Relaxed structures: P63/mmc Ta4AlC3(0001) on Ima2 Ca2Ga2O5(110)

10 cells of Ta4AlC3(0001) on 2 of Ca2Ga2O5(110), with [5-4-10] along [1-1-1]; the film is strained by +0.1% and −1.0% in the plane and +0.6% along its normal. The learned potential PET-MAD placed the film on the substrate, for up to three pairs of terminations. DFT then relaxed up to 6 Å on each side of the interface, with the rest of the substrate held and the rest of the film rigid, and the same atoms of each slab alone.

The interface (10 Al, 30 C, 32 Ca, 32 Ga, 80 O and 40 Ta atoms), relaxed in r2SCAN+rVV10:
224
Lattice="-2.6728 7.8013 0 -10.6912 0 0 0 0 46.08" pbc="T T F"
O -1.563 0.519 6.506
Ga -10.686 0.812 7.194
O -5.385 2.517 7.213
O -9.862 2.453 7.31
Ca -3.352 1.473 7.364
Ca -7.494 1.757 7.488
O -12.499 7.59 8.438
O -9.477 7.743 8.44
Ga -10.823 3.482 8.544
O -10.671 5.276 8.463
O -4.842 5.369 8.521
Ga -5.49 3.668 8.595
O -2.012 3.152 8.737
Ca -8.175 5.833 8.742
O -6.678 7.617 8.655
O -7.383 3.564 8.965
Ca -2.578 5.459 8.969
Ga -10.746 6.941 9.484
Ga -5.382 6.817 9.672
O -4.661 2.842 10.134
O -10.115 2.913 10.188
Ca -5.521 0.66 10.285
Ca -10.623 0.673 10.449
Ga -2.79 2.662 10.42
Ga -8.231 2.843 10.477
O -2.256 0.942 10.663
O -7.923 1.056 10.707
O -11.938 6.294 10.822
O -9.277 6.293 10.82
O -3.881 6.322 10.803
O -6.547 6.113 10.929
O -2.454 3.914 11.735
Ca -5.274 4.396 11.785
Ca -10.643 4.487 11.771
O -7.852 3.92 11.882
Ga -7.948 5.932 12.182
Ga -2.594 5.975 12.196
O -10.442 0.222 12.562
O -5.097 0.222 12.562
Ca -10.676 7.476 12.615
Ca -5.33 7.476 12.615
O -9.289 5.677 13.549
O -3.943 5.677 13.549
O -11.962 5.658 13.598
O -6.616 5.658 13.598
O -10.442 3.195 13.698
O -5.097 3.195 13.698
Ga -10.859 1.429 13.861
Ga -5.513 1.429 13.861
O -7.389 1.323 14.139
O -2.043 1.323 14.139
Ca -8.003 3.567 14.103
Ca -2.657 3.567 14.103
Ga -10.613 4.971 14.798
Ga -5.267 4.971 14.798
O -10.062 0.819 15.457
O -4.716 0.819 15.457
Ca -8.003 6.376 15.494
Ca -2.657 6.376 15.494
Ga -8.186 0.713 15.735
Ga -2.841 0.713 15.735
O -10.442 6.748 15.898
O -5.097 6.748 15.898
O -11.962 4.285 15.998
O -9.289 4.266 16.047
O -6.616 4.285 15.998
O -3.943 4.266 16.047
O -7.77 1.92 17.035
O -2.424 1.92 17.035
Ca -10.676 2.467 16.981
Ca -5.33 2.467 16.981
Ga -7.94 3.977 17.4
Ga -2.595 3.977 17.4
Ca -10.676 5.488 17.819
Ca -5.33 5.488 17.819
O -7.77 6.034 17.765
O -2.424 6.034 17.765
O -9.289 3.688 18.752
O -6.616 3.67 18.801
O -3.943 3.688 18.752
O -1.271 3.67 18.801
O -10.442 1.206 18.901
O -5.097 1.206 18.901
Ga -8.186 7.242 19.064
Ga -2.841 7.242 19.064
Ca -8.003 1.578 19.306
Ca -2.657 1.578 19.306
O -10.062 7.135 19.342
O -4.716 7.135 19.342
Ga -10.613 2.983 20.001
Ga -5.267 2.983 20.001
Ca -8.003 4.388 20.697
Ca -2.657 4.388 20.697
O -12.734 6.631 20.661
O -7.389 6.631 20.661
Ga -10.859 6.525 20.939
Ga -5.513 6.525 20.939
O -10.442 4.759 21.101
O -5.097 4.759 21.101
O -6.616 2.296 21.201
O -1.271 2.296 21.201
O -9.289 2.277 21.251
O -3.943 2.277 21.251
Ca -5.431 0.446 22.211
O -4.99 7.745 22.238
O -10.48 7.771 22.199
Ca -10.589 0.311 22.283
Ga -2.668 1.924 22.512
Ga -7.972 2.007 22.643
Ca -10.608 3.564 22.956
O -7.835 3.979 22.964
Ca -5.341 3.469 23.088
O -2.278 3.721 23.091
O -12.793 6.539 23.795
O -3.936 1.594 23.868
O -9.544 1.68 23.871
O -6.626 1.668 23.992
O -7.876 6.837 23.988
Ga -2.638 4.953 24.402
Ga -8.217 5.09 24.352
Ca -10.675 7.263 24.434
Ca -5.531 7.271 24.427
O -10.063 4.996 24.711
O -4.522 5.109 24.76
Ga -5.291 0.997 25.25
O -1.295 0.766 25.488
Ga -10.282 1.34 25.548
O -7.25 4.591 25.889
O -1.955 4.359 26.06
O -3.924 0.176 26.235
O -6.728 0.202 26.279
Ga -5.397 4.429 26.279
O -12.02 7.725 26.32
O -5.168 2.639 26.373
Ga -10.796 4.401 26.365
Ca -2.832 2.091 26.6
Ca -7.581 2.395 26.64
O -9.934 2.803 26.625
Ca -3.294 6.739 26.913
Ca -7.849 6.442 27.133
O -10.17 5.621 27.59
O -5.065 5.555 27.667
Ga -10.703 7.501 27.658
O -0.568 0.769 28.594
Ta -10.334 2.374 29.807
Ta -4.975 5.537 29.758
Ta -10.286 5.551 29.791
Ta -7.598 0.907 29.948
Ta -2.233 0.877 29.899
Ta -4.931 2.409 29.906
Ta -2.287 4.038 29.905
Ta -12.988 7.171 29.928
Ta -7.641 3.973 29.965
Ta -7.606 7.147 30.033
C -11.175 4 31.032
C -5.82 4.006 31.04
C -5.818 0.904 31.122
C -3.149 2.45 31.077
C -8.543 2.45 31.09
C -8.526 5.555 31.096
C -3.18 5.575 31.063
C -11.159 7.104 31.077
C -5.796 7.097 31.082
C -0.481 0.905 31.18
Ta -4.056 4.012 32.346
Ta -9.365 0.892 32.388
Ta -4.036 0.888 32.395
Ta -6.708 2.443 32.393
Ta -1.378 2.465 32.373
Ta -9.414 3.999 32.357
Ta -12.052 5.566 32.362
Ta -6.705 5.552 32.374
Ta -9.385 7.12 32.383
Ta -4.06 7.097 32.373
C -7.603 0.885 33.728
C -2.247 0.889 33.719
C -10.28 2.444 33.717
C -4.923 2.449 33.719
C -7.614 4.006 33.72
C -2.261 4.01 33.713
C -10.283 5.561 33.716
C -4.931 5.558 33.718
C -12.945 7.117 33.717
C -7.598 7.12 33.725
Ta -5.815 0.883 35.041
Ta -0.469 0.883 35.041
Ta -8.488 2.444 35.041
Ta -3.142 2.444 35.041
Ta -11.16 4.004 35.041
Ta -5.815 4.004 35.041
Ta -8.488 5.564 35.041
Ta -3.142 5.564 35.041
Ta -11.16 7.124 35.041
Ta -5.815 7.124 35.041
C -9.374 0.882 36.332
C -4.029 0.882 36.332
C -6.701 2.442 36.332
C -1.356 2.442 36.332
C -9.374 4.002 36.332
C -4.029 4.002 36.332
C -12.047 5.562 36.332
C -6.701 5.562 36.332
C -9.374 7.123 36.332
C -4.029 7.123 36.332
Ta -7.586 0.88 37.533
Ta -2.241 0.88 37.533
Ta -10.259 2.44 37.533
Ta -4.913 2.44 37.533
Ta -7.586 4 37.533
Ta -2.241 4 37.533
Ta -10.259 5.561 37.533
Ta -4.913 5.561 37.533
Ta -12.932 7.121 37.533
Ta -7.586 7.121 37.533
Al -5.811 0.885 39.732
Al -0.465 0.885 39.732
Al -8.484 2.445 39.732
Al -3.138 2.445 39.732
Al -11.156 4.005 39.732
Al -5.811 4.005 39.732
Al -8.484 5.566 39.732
Al -3.138 5.566 39.732
Al -11.156 7.126 39.732
Al -5.811 7.126 39.732

The slab of Ima2 Ca2Ga2O5(110) alone (32 Ca, 32 Ga and 80 O atoms), relaxed in r2SCAN+rVV10:
144
Lattice="-2.6728 7.8013 0 -10.6912 0 0 0 0 35.84" pbc="T T F"
O -1.563 0.519 7.057
Ga -10.686 0.812 7.745
O -5.385 2.517 7.764
Ca -3.352 1.473 7.915
O -9.862 2.453 7.861
Ca -7.494 1.757 8.039
O -10.671 5.276 9.014
O -12.499 7.59 8.989
O -9.477 7.743 8.991
Ga -10.823 3.482 9.095
Ga -5.49 3.668 9.147
O -4.842 5.369 9.072
O -6.678 7.617 9.206
O -2.012 3.152 9.288
Ca -8.175 5.833 9.293
O -7.383 3.564 9.516
Ca -2.578 5.459 9.52
Ga -10.746 6.941 10.035
Ga -5.382 6.817 10.223
O -4.661 2.842 10.685
O -10.115 2.913 10.739
Ca -5.521 0.66 10.836
Ca -10.623 0.673 11
Ga -2.79 2.662 10.971
Ga -8.231 2.843 11.028
O -2.256 0.942 11.214
O -7.923 1.056 11.258
O -11.938 6.294 11.373
O -9.277 6.293 11.371
O -3.881 6.322 11.354
O -6.547 6.113 11.48
O -2.454 3.914 12.286
Ca -5.274 4.396 12.336
Ca -10.643 4.487 12.321
O -7.852 3.92 12.433
Ga -7.948 5.932 12.733
Ga -2.594 5.975 12.746
O -10.442 0.222 13.113
O -5.097 0.222 13.113
Ca -10.676 7.476 13.166
Ca -5.33 7.476 13.166
O -11.962 5.658 14.149
O -9.289 5.677 14.1
O -6.616 5.658 14.149
O -3.943 5.677 14.1
O -10.442 3.195 14.249
O -5.097 3.195 14.249
Ga -10.859 1.429 14.412
Ga -5.513 1.429 14.412
O -7.389 1.323 14.69
O -2.043 1.323 14.69
Ca -8.003 3.567 14.654
Ca -2.657 3.567 14.654
Ga -10.613 4.971 15.349
Ga -5.267 4.971 15.349
O -10.062 0.819 16.008
O -4.716 0.819 16.008
Ca -8.003 6.376 16.045
Ca -2.657 6.376 16.045
Ga -8.186 0.713 16.286
Ga -2.841 0.713 16.286
O -10.442 6.748 16.449
O -5.097 6.748 16.449
O -11.962 4.285 16.549
O -6.616 4.285 16.549
O -9.289 4.266 16.599
O -3.943 4.266 16.599
Ca -10.676 2.467 17.532
Ca -5.33 2.467 17.532
O -7.77 1.92 17.586
O -2.424 1.92 17.586
Ga -7.94 3.977 17.951
Ga -2.595 3.977 17.951
O -7.77 6.034 18.316
O -2.424 6.034 18.316
Ca -10.676 5.488 18.369
Ca -5.33 5.488 18.369
O -9.289 3.688 19.303
O -3.943 3.688 19.303
O -6.616 3.67 19.352
O -1.271 3.67 19.352
O -10.442 1.206 19.452
O -5.097 1.206 19.452
Ga -8.186 7.242 19.615
Ga -2.841 7.242 19.615
Ca -8.003 1.578 19.857
Ca -2.657 1.578 19.857
O -10.062 7.135 19.893
O -4.716 7.135 19.893
Ga -10.613 2.983 20.552
Ga -5.267 2.983 20.552
Ca -8.003 4.388 21.248
Ca -2.657 4.388 21.248
O -12.734 6.631 21.212
O -7.389 6.631 21.212
Ga -10.859 6.525 21.489
Ga -5.513 6.525 21.489
O -10.442 4.759 21.652
O -5.097 4.759 21.652
O -9.289 2.277 21.802
O -6.616 2.296 21.752
O -3.943 2.277 21.802
O -1.271 2.296 21.752
Ca -5.318 0.502 22.714
O -10.442 7.783 22.7
Ca -10.676 0.427 22.796
O -5.08 7.689 22.814
Ga -7.934 2.01 23.14
Ga -2.596 2.004 23.165
Ca -10.677 3.495 23.522
O -7.814 4.012 23.528
O -2.442 4.074 23.547
Ca -5.256 3.523 23.617
O -1.213 1.746 24.443
O -6.593 1.678 24.515
O -3.917 1.662 24.51
O -9.231 1.582 24.561
O -8.015 6.983 24.578
Ga -8.264 5.207 24.831
O -12.928 6.934 24.821
Ca -10.606 7.304 24.835
Ga -2.694 5.165 24.995
O -10.129 5.041 25.131
Ca -5.4 7.317 25.078
O -4.577 5.11 25.285
Ga -10.705 1.155 25.741
Ga -5.352 0.954 25.774
O -7.349 4.637 26.349
Ca -7.91 2.413 26.387
Ca -2.846 2.141 26.639
O -1.949 4.491 26.628
O -1.318 0.384 26.761
O -5.261 2.609 26.828
Ga -10.745 4.336 26.783
Ga -5.496 4.387 26.773
O -4.094 0.165 26.854
O -7.152 0.308 26.892
O -10.169 2.619 26.864
Ca -7.496 6.257 27.948
Ca -3.35 6.463 27.947
O -9.846 5.442 27.993
Ga -10.716 7.04 28.052
O -5.37 5.475 28.196
O -12.234 7.31 28.789

The strained slab of P63/mmc Ta4AlC3(0001) alone (10 Al, 30 C and 40 Ta atoms), relaxed in r2SCAN+rVV10:
80
Lattice="-2.6728 7.8013 0 -10.6912 0 0 0 0 23.04" pbc="T T F"
Ta -7.704 1.09 6.62
Ta -2.359 1.09 6.62
Ta -10.377 2.65 6.62
Ta -5.032 2.65 6.62
Ta -7.704 4.211 6.619
Ta -2.359 4.21 6.62
Ta -10.377 5.771 6.62
Ta -5.031 5.771 6.62
Ta -13.05 7.331 6.62
Ta -7.704 7.331 6.62
C -5.916 1.091 7.785
C -0.57 1.091 7.785
C -8.588 2.651 7.785
C -3.243 2.651 7.785
C -11.261 4.211 7.785
C -5.915 4.211 7.785
C -8.588 5.771 7.785
C -3.243 5.771 7.785
C -11.261 7.332 7.785
C -5.916 7.332 7.785
Ta -9.477 1.092 9.087
Ta -4.132 1.092 9.087
Ta -6.805 2.652 9.087
Ta -1.459 2.652 9.087
Ta -9.477 4.213 9.087
Ta -4.132 4.212 9.087
Ta -12.15 5.773 9.087
Ta -6.805 5.773 9.087
Ta -9.477 7.333 9.087
Ta -4.132 7.333 9.087
C -7.689 1.092 10.432
C -2.343 1.092 10.432
C -10.362 2.652 10.432
C -5.016 2.652 10.432
C -7.689 4.213 10.432
C -2.343 4.213 10.432
C -10.362 5.773 10.432
C -5.016 5.773 10.432
C -13.035 7.333 10.432
C -7.689 7.333 10.432
Ta -5.9 1.093 11.752
Ta -0.555 1.093 11.752
Ta -8.573 2.654 11.752
Ta -3.227 2.654 11.752
Ta -11.246 4.214 11.752
Ta -5.9 4.214 11.752
Ta -8.573 5.774 11.752
Ta -3.227 5.774 11.752
Ta -11.246 7.334 11.752
Ta -5.9 7.334 11.752
C -9.46 1.092 13.043
C -4.114 1.092 13.043
C -6.787 2.652 13.043
C -1.441 2.652 13.043
C -9.46 4.212 13.043
C -4.114 4.212 13.043
C -12.132 5.772 13.043
C -6.787 5.772 13.043
C -9.46 7.333 13.043
C -4.114 7.333 13.043
Ta -7.672 1.09 14.244
Ta -2.326 1.09 14.244
Ta -10.344 2.65 14.244
Ta -4.999 2.65 14.244
Ta -7.672 4.21 14.244
Ta -2.326 4.21 14.244
Ta -10.344 5.771 14.244
Ta -4.999 5.771 14.244
Ta -13.017 7.331 14.244
Ta -7.672 7.331 14.244
Al -5.896 1.095 16.443
Al -0.551 1.095 16.443
Al -8.569 2.655 16.443
Al -3.223 2.655 16.443
Al -11.242 4.215 16.443
Al -5.896 4.215 16.443
Al -8.569 5.776 16.443
Al -3.223 5.776 16.443
Al -11.242 7.336 16.443
Al -5.896 7.336 16.443

The interface (10 Al, 30 C, 32 Ca, 32 Ga, 80 O and 40 Ta atoms), relaxed in r2SCAN+rVV10:
224
Lattice="-2.6728 7.8013 0 -10.6912 0 0 0 0 46.08" pbc="T T F"
O -1.563 0.519 6.642
Ga -10.686 0.812 7.331
O -5.385 2.517 7.35
O -9.862 2.453 7.447
Ca -3.352 1.473 7.501
Ca -7.494 1.757 7.625
O -10.671 5.276 8.6
O -12.499 7.59 8.575
O -9.477 7.743 8.577
Ga -10.823 3.482 8.68
Ga -5.49 3.668 8.732
O -4.842 5.369 8.658
O -6.678 7.617 8.791
O -2.012 3.152 8.874
Ca -8.175 5.833 8.879
O -7.383 3.564 9.102
Ca -2.578 5.459 9.106
Ga -10.746 6.941 9.621
Ga -5.382 6.817 9.809
O -4.661 2.842 10.27
O -10.115 2.913 10.325
Ca -5.521 0.66 10.422
Ca -10.623 0.673 10.585
Ga -2.79 2.662 10.557
Ga -8.231 2.843 10.614
O -2.256 0.942 10.799
O -7.923 1.056 10.844
O -3.881 6.322 10.94
O -11.938 6.294 10.958
O -9.277 6.293 10.957
O -6.547 6.113 11.066
O -2.454 3.914 11.872
Ca -5.274 4.396 11.922
Ca -10.643 4.487 11.907
O -7.852 3.92 12.019
Ga -7.948 5.932 12.318
Ga -2.594 5.975 12.332
O -10.442 0.222 12.698
O -5.097 0.222 12.698
Ca -10.676 7.476 12.752
Ca -5.33 7.476 12.752
O -11.962 5.658 13.735
O -9.289 5.677 13.685
O -6.616 5.658 13.735
O -3.943 5.677 13.685
O -10.442 3.195 13.835
O -5.097 3.195 13.835
Ga -10.859 1.429 13.998
Ga -5.513 1.429 13.998
Ca -8.003 3.567 14.239
Ca -2.657 3.567 14.239
O -7.389 1.323 14.276
O -2.043 1.323 14.276
Ga -10.613 4.971 14.935
Ga -5.267 4.971 14.935
O -10.062 0.819 15.594
O -4.716 0.819 15.594
Ca -8.003 6.376 15.63
Ca -2.657 6.376 15.63
Ga -8.186 0.713 15.872
Ga -2.841 0.713 15.872
O -10.442 6.748 16.035
O -5.097 6.748 16.035
O -11.962 4.285 16.135
O -6.616 4.285 16.135
O -9.289 4.266 16.184
O -3.943 4.266 16.184
Ca -10.676 2.467 17.118
Ca -5.33 2.467 17.118
O -7.77 1.92 17.171
O -2.424 1.92 17.171
Ga -7.94 3.977 17.536
Ga -2.595 3.977 17.536
O -7.77 6.034 17.901
O -2.424 6.034 17.901
Ca -10.676 5.488 17.955
Ca -5.33 5.488 17.955
O -9.289 3.688 18.889
O -6.616 3.67 18.938
O -3.943 3.688 18.889
O -1.271 3.67 18.938
O -10.442 1.206 19.038
O -5.097 1.206 19.038
Ga -8.186 7.242 19.201
Ga -2.841 7.242 19.201
Ca -8.003 1.578 19.442
Ca -2.657 1.578 19.442
O -10.062 7.135 19.479
O -4.716 7.135 19.479
Ga -10.613 2.983 20.138
Ga -5.267 2.983 20.138
Ca -8.003 4.388 20.833
Ca -2.657 4.388 20.833
O -12.734 6.631 20.797
O -7.389 6.631 20.797
Ga -10.859 6.525 21.075
Ga -5.513 6.525 21.075
O -10.442 4.759 21.238
O -5.097 4.759 21.238
O -6.616 2.296 21.338
O -1.271 2.296 21.338
O -9.289 2.277 21.387
O -3.943 2.277 21.387
Ca -10.722 0.482 22.208
O -10.44 7.767 22.343
Ca -5.301 0.487 22.353
O -5.127 7.726 22.367
Ga -7.927 1.992 22.749
Ga -2.582 2.007 22.759
O -7.826 3.984 23.074
O -2.411 4.023 23.091
Ca -10.652 3.49 23.183
Ca -5.266 3.523 23.182
O -1.157 1.694 24.01
O -13.011 6.871 24.026
O -3.919 1.737 24.088
O -6.564 1.764 24.144
O -9.244 1.75 24.216
O -7.951 6.867 24.159
Ga -8.164 5.111 24.423
Ga -2.72 5.138 24.466
Ca -10.494 7.277 24.539
Ca -5.45 7.346 24.614
O -4.558 5.154 24.936
O -9.969 4.917 25.047
Ga -10.597 0.694 25.094
Ga -5.268 1.21 25.466
O -7.245 4.585 25.984
Ca -8.041 2.39 26.102
O -1.908 4.535 26.101
O -1.276 0.336 26.251
Ca -2.64 2.122 26.324
O -11.965 7.755 26.311
O -3.97 0.237 26.359
O -6.741 0.342 26.393
Ga -5.435 4.45 26.459
O -4.99 2.729 26.617
Ga -10.815 4.493 26.673
Ca -7.944 6.505 27.076
Ca -3.005 6.419 27.17
O -10.102 3.024 27.55
Ga -10.783 7.8 27.712
O -5.061 5.585 27.875
O -10.305 5.869 27.9
Al -10.446 2.703 29.315
Al -5.027 5.636 29.64
Al -2.31 1.223 29.712
Al -4.897 2.606 29.738
Al -7.457 3.986 29.691
Al -2.24 3.986 29.696
Al -10.28 5.759 29.712
Al -7.451 1.176 29.757
Al -12.704 7.508 29.776
Al -7.465 7.625 29.808
Ta -0.413 1.108 31.897
Ta -8.434 2.64 31.91
Ta -11.104 4.186 31.882
Ta -5.753 4.197 31.943
Ta -8.393 5.769 31.87
Ta -3.081 5.755 31.874
Ta -11.083 7.326 31.947
Ta -5.731 7.333 31.919
Ta -5.751 1.111 31.995
Ta -3.101 2.645 31.987
C -9.323 1.085 33.131
C -1.291 2.655 33.139
C -9.308 4.22 33.101
C -3.959 4.23 33.142
C -11.987 5.755 33.107
C -6.636 5.776 33.126
C -9.29 7.314 33.137
C -3.938 7.335 33.117
C -3.96 1.071 33.169
C -6.664 2.669 33.162
Ta -7.531 1.09 34.425
Ta -2.175 1.085 34.422
Ta -10.202 2.651 34.405
Ta -4.858 2.653 34.437
Ta -7.531 4.215 34.414
Ta -2.176 4.219 34.412
Ta -10.196 5.763 34.398
Ta -4.849 5.771 34.401
Ta -12.87 7.322 34.404
Ta -7.521 7.32 34.423
C -5.738 1.091 35.746
C -0.393 1.091 35.746
C -8.411 2.651 35.746
C -3.066 2.651 35.746
C -11.084 4.212 35.746
C -5.738 4.212 35.746
C -8.411 5.772 35.746
C -3.066 5.772 35.746
C -11.084 7.332 35.746
C -5.738 7.332 35.746
Ta -9.294 1.094 37.077
Ta -3.949 1.094 37.077
Ta -6.622 2.655 37.077
Ta -1.276 2.655 37.077
Ta -9.294 4.215 37.077
Ta -3.949 4.215 37.077
Ta -11.967 5.775 37.077
Ta -6.622 5.775 37.077
Ta -9.294 7.335 37.077
Ta -3.949 7.335 37.077
C -7.514 1.095 38.365
C -2.168 1.095 38.365
C -10.187 2.656 38.365
C -4.841 2.656 38.365
C -7.514 4.216 38.365
C -2.168 4.216 38.365
C -10.187 5.776 38.365
C -4.841 5.776 38.365
C -12.86 7.336 38.365
C -7.514 7.336 38.365
Ta -5.731 1.096 39.574
Ta -0.385 1.096 39.574
Ta -8.403 2.656 39.574
Ta -3.058 2.656 39.574
Ta -11.076 4.216 39.574
Ta -5.731 4.216 39.574
Ta -8.403 5.777 39.574
Ta -3.058 5.777 39.574
Ta -11.076 7.337 39.574
Ta -5.731 7.337 39.574

The strained slab of P63/mmc Ta4AlC3(0001) alone (10 Al, 30 C and 40 Ta atoms), relaxed in r2SCAN+rVV10:
80
Lattice="-2.6728 7.8013 0 -10.6912 0 0 0 0 23.04" pbc="T T F"
Al -7.492 1.137 6.548
Al -2.147 1.138 6.548
Al -10.166 2.699 6.548
Al -4.82 2.698 6.548
Al -7.493 4.258 6.548
Al -2.147 4.258 6.548
Al -10.165 5.819 6.548
Al -4.82 5.818 6.548
Al -12.838 7.379 6.548
Al -7.493 7.379 6.548
Ta -11.065 1.135 8.793
Ta -5.719 1.135 8.793
Ta -8.392 2.696 8.792
Ta -3.046 2.696 8.793
Ta -11.065 4.256 8.793
Ta -5.719 4.256 8.792
Ta -8.392 5.816 8.793
Ta -3.046 5.816 8.793
Ta -11.065 7.376 8.793
Ta -5.719 7.377 8.792
C -9.277 1.135 10.003
C -3.931 1.135 10.003
C -6.604 2.696 10.003
C -1.258 2.696 10.003
C -9.277 4.256 10.003
C -3.931 4.256 10.003
C -11.95 5.816 10.003
C -6.604 5.816 10.003
C -9.277 7.376 10.003
C -3.931 7.376 10.003
Ta -7.499 1.134 11.285
Ta -2.153 1.134 11.285
Ta -10.171 2.694 11.285
Ta -4.826 2.694 11.285
Ta -7.499 4.254 11.285
Ta -2.153 4.254 11.285
Ta -10.171 5.815 11.285
Ta -4.826 5.814 11.285
Ta -12.844 7.375 11.285
Ta -7.499 7.375 11.285
C -11.053 1.135 12.615
C -5.708 1.135 12.615
C -8.381 2.695 12.615
C -3.035 2.695 12.615
C -11.053 4.255 12.615
C -5.708 4.255 12.615
C -8.381 5.816 12.615
C -3.035 5.816 12.615
C -11.053 7.376 12.615
C -5.708 7.376 12.615
Ta -9.264 1.138 13.946
Ta -3.918 1.138 13.946
Ta -6.591 2.698 13.946
Ta -1.246 2.698 13.946
Ta -9.264 4.258 13.946
Ta -3.918 4.258 13.946
Ta -11.937 5.819 13.946
Ta -6.591 5.819 13.946
Ta -9.264 7.379 13.946
Ta -3.918 7.379 13.946
C -7.483 1.139 15.234
C -2.138 1.139 15.234
C -10.156 2.699 15.234
C -4.811 2.699 15.234
C -7.484 4.26 15.234
C -2.138 4.26 15.234
C -10.156 5.82 15.234
C -4.811 5.82 15.234
C -12.829 7.38 15.234
C -7.484 7.38 15.234
Ta -11.046 1.139 16.443
Ta -5.7 1.139 16.443
Ta -8.373 2.7 16.443
Ta -3.027 2.7 16.443
Ta -11.046 4.26 16.443
Ta -5.7 4.26 16.443
Ta -8.373 5.82 16.443
Ta -3.027 5.82 16.443
Ta -11.046 7.38 16.443
Ta -5.7 7.38 16.443
